Relaxed surfaces of KCu3O4 (P4/mmm)

Miller indices refer to the conventional cell with roughly a = 5.4 Å, c = 4.0 Å. A slab's termination, or an adsorbate's site, needn't be the most stable one. Unless it was free, the lattice is the bulk crystal's, which may come from another functional.

A (001) slab (24 Cu, 8 K and 32 O atoms), relaxed in r2SCAN:
64
Lattice="7.6851 0 0 0 7.6851 0 0 0 31.1781" pbc="T T F"
K 3.843 0 7.988
O 1.809 0 9.678
O 5.876 0 9.678
Cu 1.896 1.947 9.724
Cu 5.789 1.947 9.723
O 3.843 2.033 9.678
Cu 1.896 5.738 9.723
O 3.843 5.652 9.678
Cu 5.79 5.738 9.724
Cu 0 0 9.751
O 0 1.795 9.779
O 2.047 3.843 9.779
Cu 3.843 3.843 9.751
O 5.638 3.843 9.779
O 0 5.89 9.779
K 3.843 0 11.69
K 0 3.843 11.659
Cu 0 0 13.634
O 1.806 0 13.629
O 5.879 0 13.629
O 0 1.806 13.64
Cu 1.92 1.923 13.634
Cu 5.765 1.923 13.634
O 3.843 2.036 13.629
O 2.037 3.843 13.64
Cu 3.843 3.843 13.634
O 5.648 3.843 13.64
O 3.843 5.649 13.629
Cu 1.92 5.763 13.634
Cu 5.765 5.763 13.634
O 0 5.879 13.64
K 3.843 0 15.589
K 0 3.843 15.589
Cu 0 0 17.544
O 1.806 0 17.538
O 5.879 0 17.538
O 0 1.806 17.549
Cu 1.923 1.92 17.544
Cu 5.763 1.92 17.544
O 3.843 2.037 17.538
O 2.036 3.843 17.549
Cu 3.843 3.843 17.544
O 5.649 3.843 17.549
O 3.843 5.648 17.538
Cu 1.923 5.765 17.544
Cu 5.763 5.765 17.544
O 0 5.879 17.549
K 3.843 0 19.519
K 0 3.843 19.488
Cu 0 0 21.427
O 1.795 0 21.399
O 5.89 0 21.399
O 3.843 2.047 21.399
Cu 3.843 3.843 21.427
O 3.843 5.638 21.399
O 0 1.809 21.5
Cu 1.947 1.896 21.455
Cu 5.738 1.896 21.454
O 2.033 3.843 21.5
O 5.652 3.843 21.5
Cu 1.947 5.79 21.454
Cu 5.738 5.789 21.455
O 0 5.876 21.5
K 0 3.843 23.19

A (001) slab (12 Cu, 4 K and 16 O atoms, net moment 0.4 μB), relaxed in r2SCAN with the first 16 atoms held:
32
Lattice="5.4342 0 0 0 5.4342 0 0 0 29.2258" pbc="T T F"
K 2.717 2.717 11.685
Cu 0 0 13.637
Cu 2.717 0 13.637
O 1.277 1.277 13.637
O 4.157 1.277 13.637
Cu 0 2.717 13.637
O 1.277 4.157 13.637
O 4.157 4.157 13.637
K 2.717 2.717 15.589
Cu 0 0 17.541
Cu 2.717 0 17.541
O 1.277 1.277 17.541
O 4.157 1.277 17.541
Cu 0 2.717 17.541
O 1.277 4.157 17.541
O 4.157 4.157 17.541
K 2.717 2.717 7.999
Cu 0 0 9.636
O 1.299 1.298 9.626
O 4.135 1.298 9.626
O 1.299 4.137 9.626
O 4.135 4.137 9.626
Cu 2.717 0 9.729
Cu 0 2.717 9.729
K 2.717 2.717 19.569
Cu 0 0 21.357
O 1.27 1.27 21.39
O 4.164 1.27 21.39
O 1.27 4.164 21.39
O 4.164 4.164 21.39
Cu 2.717 0 21.574
Cu 0 2.717 21.575
